Relaxed surfaces of AgInCr4S8 (F-43m)

Miller indices refer to the conventional cell with roughly a = 10.2 Å. A slab's termination, or an adsorbate's site, needn't be the most stable one. Unless it was free, the lattice is the bulk crystal's, which may come from another functional.

A (100) slab (4 Ag, 16 Cr, 4 In and 32 S atoms, net moment 48 μB), relaxed in r2SCAN with the first 26 atoms held:
56
Lattice="7.2446 0 0 0 14.4893 0 0 0 24.6455" pbc="T T F"
S 1.602 3.622 10.894
S 5.643 3.622 10.894
S 1.602 10.867 10.894
S 5.643 10.867 10.894
Cr 0 1.871 11
Cr 0 5.374 11
Cr 0 9.115 11
Cr 0 12.619 11
S 1.608 0 11.186
S 5.637 0 11.186
S 1.608 7.245 11.186
S 5.637 7.245 11.186
Ag 3.622 3.622 12.323
Ag 3.622 10.867 12.323
S 0 1.608 13.459
S 0 5.637 13.459
S 0 8.852 13.459
S 0 12.882 13.459
Cr 1.871 0 13.646
Cr 5.374 0 13.646
Cr 1.871 7.245 13.646
Cr 5.374 7.245 13.646
S 3.622 1.602 13.751
S 3.622 5.643 13.751
S 3.622 8.847 13.751
S 3.622 12.887 13.751
Ag 0 0 7.84
S 3.622 2.1 8.282
S 3.622 5.222 8.267
S 3.622 9.267 8.267
S 3.622 12.389 8.282
S 0 2.188 8.547
S 0 12.301 8.547
Cr 1.81 3.718 8.633
Cr 5.434 3.718 8.633
S 0 5.291 8.605
S 0 9.199 8.605
Cr 1.81 10.772 8.633
Cr 5.434 10.772 8.633
In 3.622 0 9.612
In 3.622 7.245 9.675
In 0 3.655 15.003
In 0 10.834 15.003
Cr 3.622 1.885 16.009
Cr 3.622 5.511 16.016
Cr 3.622 8.978 16.016
Cr 3.622 12.604 16.009
S 2.137 0 16.082
S 5.108 0 16.082
S 2.007 7.245 16.051
S 5.238 7.245 16.051
S 2.062 3.639 16.374
S 5.183 3.639 16.374
S 2.062 10.85 16.374
S 5.183 10.85 16.374
Ag 0 0 16.933

A (311) slab (4 Ag, 16 Cr, 4 In and 32 S atoms, net moment 48 μB), relaxed in r2SCAN with the first 20 atoms held:
56
Lattice="7.2446 0 0 -3.6223 12.0139 0 0 0 27.5087" pbc="T T F"
Cr 3.622 1.02 11.783
S 2.015 2.792 12.412
S 5.23 2.792 12.412
S 0 8.99 12.498
S 3.622 8.86 12.76
Ag 0 6.553 12.929
Cr -1.752 10.394 13.277
Cr 1.752 10.394 13.277
Cr 3.622 4.405 13.378
In 0 2.184 13.701
S 0 11.888 13.864
S 3.622 11.768 14.13
S 2.02 5.944 14.221
S 5.224 5.944 14.221
Cr 3.622 7.573 14.872
S -2.015 9.345 15.501
S 2.015 9.345 15.501
S 3.622 3.529 15.587
S 0 3.399 15.849
Ag 3.622 1.092 16.018
Cr 0 3.69 7.56
S 1.693 5.008 8.067
S 5.552 5.008 8.067
Cr 0 6.502 8.946
S -1.566 8.279 9.275
S 1.566 8.279 9.275
S 0 2.421 9.381
S 3.622 2.294 9.67
Ag 0 0.09 10.083
Cr 1.841 3.815 10.227
Cr 5.403 3.815 10.227
Cr 0 9.738 10.359
In 3.622 7.707 10.541
S 0 5.258 10.862
S 3.622 5.24 11.042
S -1.569 11.367 11.088
S 1.569 11.367 11.088
Cr 1.817 4.928 16.392
Cr 5.428 4.928 16.392
Cr 3.622 10.952 16.438
S 3.622 6.358 16.944
In 0 8.74 16.883
S 0 6.326 17.196
S 1.58 0.522 17.26
S 5.664 0.522 17.26
Cr 0 2.195 17.98
S 1.603 3.893 18.585
S 5.641 3.893 18.585
Ag 3.622 7.848 18.727
In 3.622 2.649 18.849
S 3.622 10.177 18.752
S 0 10.014 18.991
Cr -1.826 11.598 19.352
Cr 1.826 11.598 19.352
S 0 0.995 20.076
S 3.622 0.78 20.375

A (511) slab (6 Ag, 24 Cr, 6 In and 48 S atoms, net moment 72 μB), relaxed in r2SCAN with the first 38 atoms held:
84
Lattice="7.2446 0 0 -3.6223 18.8221 0 0 0 27.7356" pbc="T T F"
S 0 9.304 11.494
S -1.602 18.433 11.722
S 1.602 18.433 11.722
S 3.622 9.219 11.774
In 3.622 14.639 11.826
Cr -1.752 10.817 12.032
Cr 1.752 10.817 12.032
Cr 3.622 1.325 12.097
Ag 0 6.971 12.319
S 2.015 3.176 12.427
S 5.23 3.176 12.427
S 0 12.387 12.366
S 3.622 12.313 12.649
Cr 3.622 4.926 13.115
S 0 16.275 13.466
S 2.02 6.582 13.694
S 5.224 6.582 13.694
S 3.622 16.19 13.745
In 0 2.788 13.798
Cr -1.752 17.788 14.004
Cr 1.752 17.788 14.004
Cr 3.622 8.297 14.069
S 3.622 0.536 14.338
Ag 0 13.942 14.291
S 2.015 10.147 14.399
S 5.23 10.147 14.399
S 0 0.462 14.62
Cr 3.622 11.897 15.087
S 3.622 4.424 15.438
S 0 4.339 15.717
S -2.02 13.553 15.665
S 2.02 13.553 15.665
In 0 9.76 15.77
Cr 1.871 5.937 15.976
Cr 5.374 5.937 15.976
Cr 3.622 15.268 16.04
Ag 3.622 2.091 16.263
S 3.622 7.507 16.31
Cr 0 3.284 7.485
S 1.69 4.673 7.772
S 5.555 4.673 7.772
Cr 0 6.282 8.398
S 1.569 8.1 8.437
S 5.676 8.1 8.437
Ag 3.622 11.742 8.872
Cr 0 9.699 9.258
S 0 2.323 9.484
S -1.486 11.508 9.68
S 1.486 11.508 9.68
S 3.622 2.242 9.793
In 3.622 7.706 9.779
Cr 1.841 3.829 10.102
Cr 5.403 3.829 10.102
Cr 0 13.286 10.277
S -1.584 15.058 10.424
S 1.584 15.058 10.424
Ag 0 0.148 10.548
S 0 5.363 10.488
S 3.622 5.367 10.667
Cr 0 16.705 11.24
S -1.981 17.083 16.349
S 1.981 17.083 16.349
S 0 7.443 16.523
Cr 3.622 18.812 17.036
S 3.622 11.503 17.501
S 1.575 1.691 17.562
S 5.67 1.691 17.562
S 0 11.369 17.687
Ag 3.622 9.203 17.908
Cr -1.811 13.007 17.859
Cr 1.811 13.007 17.859
In 0 16.706 17.89
Cr 0 3.463 18.008
S 1.629 5.244 18.306
S 5.615 5.244 18.306
S 3.622 14.521 18.312
S 0 14.345 18.619
In 3.622 4.037 18.875
S 3.622 18.285 19.343
S 0 18.286 19.72
Cr 1.748 1.024 19.758
Cr 5.497 1.024 19.758
S 0 2.569 20.25
S 3.622 2.378 20.597

A (100) slab (2 Ag, 8 Cr, 2 In and 16 S atoms, net moment 24 μB), relaxed in r2SCAN with the first 14 atoms held:
28
Lattice="7.2446 0 0 0 7.2446 0 0 0 23.5088" pbc="T T F"
In 0 3.622 9.761
S 3.622 1.602 10.894
S 3.622 5.643 10.894
Cr 1.871 0 11
Cr 5.374 0 11
S 0 1.608 11.186
S 0 5.637 11.186
Ag 3.622 3.622 12.323
S 1.608 0 13.459
S 5.637 0 13.459
Cr 0 1.871 13.646
Cr 0 5.374 13.646
S 1.602 3.622 13.751
S 5.643 3.622 13.751
Ag 0 0 7.714
S 2.032 3.622 8.289
S 5.212 3.622 8.289
S 2.14 0 8.539
S 5.104 0 8.539
Cr 3.622 1.861 8.634
Cr 3.622 5.384 8.634
In 3.622 0 15.073
S 0 2.006 16.027
Cr 1.762 3.622 16.011
Cr 5.483 3.622 16.011
S 0 5.239 16.027
S 3.622 2.089 16.359
S 3.622 5.156 16.359

A (511) slab (6 Ag, 24 Cr, 6 In and 48 S atoms, net moment 72 μB), relaxed in r2SCAN with the first 40 atoms held:
84
Lattice="7.2446 0 0 -3.6223 18.8221 0 0 0 28.5318" pbc="T T F"
S 0 0.462 11.473
Cr 3.622 11.897 11.94
S 3.622 4.424 12.29
S -2.02 13.553 12.518
S 2.02 13.553 12.518
S 0 4.339 12.57
In 0 9.76 12.622
Cr 1.871 5.937 12.828
Cr 5.374 5.937 12.828
Cr 3.622 15.268 12.893
Ag 3.622 2.091 13.115
S 3.622 7.507 13.162
S -2.015 17.119 13.223
S 2.015 17.119 13.223
S 0 7.433 13.445
Cr 0 0.046 13.911
S 3.622 11.395 14.262
S 1.602 1.703 14.49
S 5.643 1.703 14.49
S 0 11.311 14.542
In 0 16.731 14.594
Cr -1.871 12.908 14.8
Cr 1.871 12.908 14.8
Cr 0 3.417 14.865
Ag 3.622 9.062 15.087
S 3.622 14.478 15.134
S 1.608 5.268 15.195
S 5.637 5.268 15.195
S 0 14.404 15.417
Cr 0 7.017 15.883
S 3.622 18.366 16.234
S -1.602 8.674 16.462
S 1.602 8.674 16.462
S 0 18.282 16.513
In 3.622 4.88 16.566
Cr 1.752 1.057 16.772
Cr 5.493 1.057 16.772
Cr 0 10.388 16.837
S 0 2.627 17.106
Ag 3.622 16.034 17.059
Ag 0 1.367 8.1
Cr 0 17.143 8.184
S -1.716 18.605 8.521
S 1.716 18.605 8.521
Cr 3.622 1.364 9.153
S 2.018 3.191 9.201
S 5.226 3.191 9.201
Ag 0 6.843 9.674
Cr 3.622 4.836 10.038
S 0 16.269 10.263
S 2.142 6.632 10.466
S 5.103 6.632 10.466
S 3.622 16.171 10.584
In 0 2.82 10.67
Cr -1.834 17.747 10.891
Cr 1.834 17.747 10.891
Cr 3.622 8.424 11.076
S 2.034 10.193 11.195
S 5.21 10.193 11.195
S 3.622 0.477 11.256
Ag 0 14.115 11.355
S -1.648 12.194 17.148
S 1.648 12.194 17.148
S 3.622 2.538 17.267
Cr 0 13.891 17.82
S 0 6.468 18.195
S -1.571 15.61 18.334
S 1.571 15.61 18.334
S 3.622 6.455 18.473
Cr 1.769 8.021 18.617
Cr 5.476 8.021 18.617
In 3.622 11.714 18.694
Cr 0 17.399 18.802
S 2.015 0.348 19.111
S 5.23 0.348 19.111
S 0 9.571 19.092
S 3.622 9.371 19.409
In 3.622 18.016 19.679
S 0 13.36 20.127
S 3.622 13.382 20.476
Cr -1.745 14.932 20.501
Cr 1.745 14.932 20.501
S 0 16.472 21.037
S 3.622 16.277 21.34

A (211) slab (5 Ag, 20 Cr, 5 In and 40 S atoms, net moment 60 μB), relaxed in r2SCAN with the first 34 atoms held:
70
Lattice="7.2446 0 0 0 17.7456 0 0 0 26.8793" pbc="T T F"
Cr 3.622 0.666 11.314
S 3.622 4.926 11.314
In 3.622 7.394 11.314
Ag 3.622 11.83 11.314
S 3.622 14.305 11.314
Cr 0 9.637 11.383
S 0 14.132 11.549
S 2.015 2.301 12.242
S 5.23 2.301 12.242
Cr 1.871 15.552 12.325
Cr 5.374 15.552 12.325
S 1.602 11.006 12.48
S 5.643 11.006 12.48
S 3.622 16.921 13.164
In 0 1.479 13.405
Ag 0 5.915 13.405
S 0 8.39 13.405
Cr 0 12.497 13.405
S 0 16.757 13.405
Cr 3.622 3.721 13.474
S 3.622 8.217 13.64
S 1.608 14.132 14.333
S 5.637 14.132 14.333
Cr 1.752 9.637 14.417
Cr 5.493 9.637 14.417
S 2.02 5.09 14.572
S 5.224 5.09 14.572
S 0 11.006 15.255
Ag 3.622 0 15.497
S 3.622 2.474 15.497
Cr 3.622 6.582 15.497
S 3.622 10.842 15.497
In 3.622 13.309 15.497
Cr 0 15.552 15.565
Cr 0 4.138 7.603
S 1.703 5.298 8.366
S 5.542 5.298 8.366
S 0 2.526 9.136
Ag 0 0.152 9.349
S 3.622 2.285 9.446
Cr 0 6.624 9.518
Cr 3.622 15.671 9.555
S 1.585 8.278 10.133
S 5.66 8.278 10.133
Cr 1.839 3.702 10.255
Cr 5.406 3.702 10.255
S 1.96 16.949 10.347
S 5.284 16.949 10.347
S 0 5.007 11.144
S 0 2.302 15.712
In 0 6.934 16.389
S 2.013 8.214 16.36
S 5.231 8.214 16.36
Cr 1.862 3.729 16.568
Cr 5.383 3.729 16.568
S 1.583 16.969 16.617
S 5.661 16.969 16.617
Ag 0 12.063 17.332
S 3.622 5.115 17.387
Cr 0 0.749 17.609
S 0 4.887 17.601
S 0 14.376 17.684
S 3.622 14.193 17.831
S 1.596 2.301 18.518
S 5.648 2.301 18.518
Cr 1.803 15.677 18.5
Cr 5.442 15.677 18.5
In 3.622 1.064 18.657
S 0 16.935 19.466
S 3.622 16.655 19.736

A (210) slab (5 Ag, 20 Cr, 5 In and 40 S atoms, net moment 60 μB), relaxed in r2SCAN with the first 29 atoms held:
70
Lattice="10.2455 0 0 -5.1227 11.4548 0 0 0 27.3866" pbc="T T F"
In 2.561 1.145 11.402
S -1.137 5.09 11.782
S 1.429 11.08 11.909
Cr 1.323 5.173 12.032
S -3.986 10.689 12.039
Cr 3.8 10.939 11.956
S 3.694 5.221 12.173
Ag 0 9.164 12.548
S 8.817 1.652 12.922
Cr 6.446 1.699 13.064
Cr 3.8 7.389 13.139
S 6.259 7.639 13.056
S 1.429 7.247 13.187
S 3.986 1.783 13.314
In -2.561 5.727 13.693
S 3.986 9.672 14.073
Cr 3.8 4.066 14.247
S 1.429 4.208 14.2
S 6.259 3.816 14.33
Cr -3.8 9.755 14.323
S -1.429 9.803 14.464
Ag 0 2.291 14.839
S 3.694 6.234 15.213
S 6.259 0.766 15.347
Cr 3.8 0.516 15.43
Cr 1.323 6.281 15.355
S 1.429 0.374 15.478
S -1.137 6.365 15.605
In 2.561 10.309 15.984
S 4.146 7.987 7.17
S -1.467 7.657 7.617
Cr 6.42 7.849 7.75
Ag 4.233 10.368 8.028
S 1.107 10.031 8.435
Cr -1.236 9.757 8.785
S -3.588 9.854 8.786
In 2.484 8.027 9.046
S 4.054 0.57 9.488
S 6.579 6.57 9.626
S 1.067 6.15 9.727
Cr -1.262 6.573 9.746
Cr 6.423 0.509 9.826
S 8.822 0.621 9.79
Ag 5.333 4.669 10.512
S -1.477 8.608 10.749
S 6.62 2.654 10.823
S 1.106 3.037 10.776
Cr 9.016 2.74 10.937
Cr -3.841 8.633 10.859
S 3.955 8.66 11.028
S 3.948 2.791 16.351
Cr -1.247 8.749 16.456
S -3.643 8.821 16.541
Cr 6.391 2.815 16.563
S 8.748 2.825 16.637
S 1.101 8.414 16.577
Ag 5.325 6.802 16.894
S -1.392 10.837 17.533
Cr -1.233 4.861 17.625
S 1.091 5.239 17.591
Cr -3.792 10.978 17.575
S 6.619 4.916 17.697
S 4.051 10.896 17.881
In 2.575 3.405 18.444
S 6.563 1.678 18.649
Cr 8.95 1.708 18.618
S 1.09 1.447 18.922
Cr 6.377 3.721 19.616
S -1.462 3.816 19.742
S 4.204 3.991 20.158

A (531) slab (6 Ag, 24 Cr, 6 In and 48 S atoms, net moment 72 μB), relaxed in r2SCAN with the first 36 atoms held:
84
Lattice="12.5481 0 0 -2.0913 12.3726 0 0 0 26.6665" pbc="T T F"
S 7.44 4.562 11.207
Ag 0 6.363 11.249
Cr 0.069 2.133 11.444
In 10.457 10.252 11.682
S 3.019 12.057 11.728
S 11.385 0.042 11.923
S 10.215 5.969 11.973
S 4.183 5.89 12.117
Cr 3.103 3.671 12.282
Cr 9.377 3.776 12.338
Cr 2.091 9.863 12.395
S 2.091 1.536 12.539
S 8.601 1.454 12.691
S 7.44 7.376 12.739
S 1.166 7.743 12.939
Ag 6.274 9.545 12.981
Cr 6.343 5.314 13.176
In 6.274 1.061 13.414
S 11.385 2.866 13.46
S 5.111 3.223 13.655
S 3.941 9.15 13.705
S 10.457 9.072 13.849
Cr 9.377 6.853 14.013
Cr 10.457 0.672 14.127
Cr 3.103 6.957 14.07
S 8.365 4.718 14.271
S 2.326 4.635 14.423
S 1.166 10.557 14.471
Ag 2.091 0.354 14.713
S 7.44 10.925 14.671
Cr 0.069 8.496 14.908
In 0 4.242 15.146
S 5.111 6.047 15.192
S 11.385 6.405 15.386
S 10.215 12.332 15.437
S 4.183 12.253 15.581
Cr 6.374 12.263 7.594
S 5.358 10.313 7.851
S 3.032 5.498 8.286
S 8.306 11.858 8.565
Cr 2.223 3.571 9.161
S 6.609 7.432 9.221
Cr 7.326 9.696 9.152
S 7.432 0.946 9.253
S 1.194 1.409 9.42
Ag 6.309 3.055 9.737
In 4.205 6.992 9.836
Cr 4.399 11.128 9.911
S 9.329 8.795 9.994
S 3.123 9.225 10.23
S 3.981 2.672 10.273
S 10.477 2.737 10.386
Cr 9.485 0.581 10.595
Cr 2.979 0.549 10.704
Cr 8.323 6.747 10.751
S 6.406 10.78 10.938
S 1.149 4.212 11.049
S 0.227 10.67 10.96
Cr 4.138 3.908 15.76
Cr 3.134 10.052 15.786
Cr 9.382 10.066 15.829
S 8.582 7.796 16.129
S 2.129 7.904 16.07
S 9.527 1.341 16.259
S 3.207 1.789 16.289
Ag 8.227 3.372 16.255
Cr 6.415 11.578 16.575
In 6.308 7.503 16.908
S -1.151 9.237 16.908
S 5.14 9.678 17.133
S 5.966 3.188 17.155
S -0.084 3.024 17.317
Cr 11.523 0.795 17.408
Cr 5.026 1.01 17.44
S 2.927 4.573 17.733
In -0.037 11.194 17.665
S 8.361 11.064 17.788
S 2.355 11.111 17.9
Ag 3.439 7.149 18.049
Cr 2.047 2.437 18.164
S 0.833 0.492 18.913
Cr 4.848 4.18 18.876
S 5.626 6.377 19.047
S 4.079 2.006 19.414

A (110) slab (3 Ag, 12 Cr, 3 In and 24 S atoms, net moment 36 μB), relaxed in r2SCAN:
42
Lattice="7.2446 0 0 0 10.2455 0 0 0 25.6742" pbc="T T F"
S 0 6.055 7.226
S 0 1.46 7.634
Cr 0 3.872 7.769
In 0 7.67 9.067
S 1.976 9.174 9.213
S 5.269 9.174 9.213
S 1.647 3.638 9.305
S 5.598 3.638 9.305
Cr 1.613 1.241 9.356
Cr 5.631 1.241 9.356
Ag 3.622 5.044 9.43
S 3.622 1.155 10.762
S 0 1.483 10.964
Cr 0 3.86 11.045
Cr 3.622 8.963 11.011
S 0 6.301 11.223
S 3.622 6.616 11.233
In 3.622 2.525 12.837
S 1.637 4.027 12.837
S 5.608 4.027 12.837
Cr 1.854 6.507 12.837
Cr 5.391 6.507 12.837
S 2.058 8.857 12.837
S 5.187 8.857 12.837
Ag 0 10.116 12.837
S 3.622 6.616 14.441
S 0 6.301 14.451
Cr 0 3.86 14.629
S 0 1.483 14.71
Cr 3.622 8.963 14.663
S 3.622 1.155 14.912
Ag 3.622 5.044 16.244
Cr 1.613 1.241 16.318
Cr 5.631 1.241 16.318
S 1.647 3.638 16.369
S 5.598 3.638 16.369
S 1.976 9.174 16.461
S 5.269 9.174 16.461
In 0 7.67 16.607
Cr 0 3.872 17.905
S 0 1.46 18.04
S 0 6.055 18.449

A (111) slab (2 Ag, 8 Cr, 2 In and 16 S atoms, net moment 24 μB), relaxed in r2SCAN with the first 11 atoms held:
28
Lattice="7.2446 0 0 -3.6223 6.274 0 0 0 25.4181" pbc="T T F"
S 0 4.183 11.307
S 2.015 1.163 11.48
S 5.23 1.163 11.48
S 3.622 3.948 11.48
In 0 0 12.303
Cr 3.622 2.091 13.115
Ag 0 4.183 13.782
S 3.622 0.241 14.606
S 2.02 3.016 14.606
S 5.224 3.016 14.606
S 0 0 14.77
Cr 0 4.183 7.531
Ag 0 0 8.02
S 0 2.278 8.702
S -1.65 5.135 8.702
S 1.65 5.135 8.702
S 3.622 2.091 8.835
Cr 3.622 0.013 10.082
Cr 1.823 3.13 10.082
Cr 5.422 3.13 10.082
Cr 1.851 1.069 16.038
Cr 5.393 1.069 16.038
Cr 3.622 4.136 16.038
In 0 4.183 16.915
S 3.622 2.091 17.271
S 0 1.839 17.383
S -2.03 5.354 17.383
S 2.03 5.354 17.383
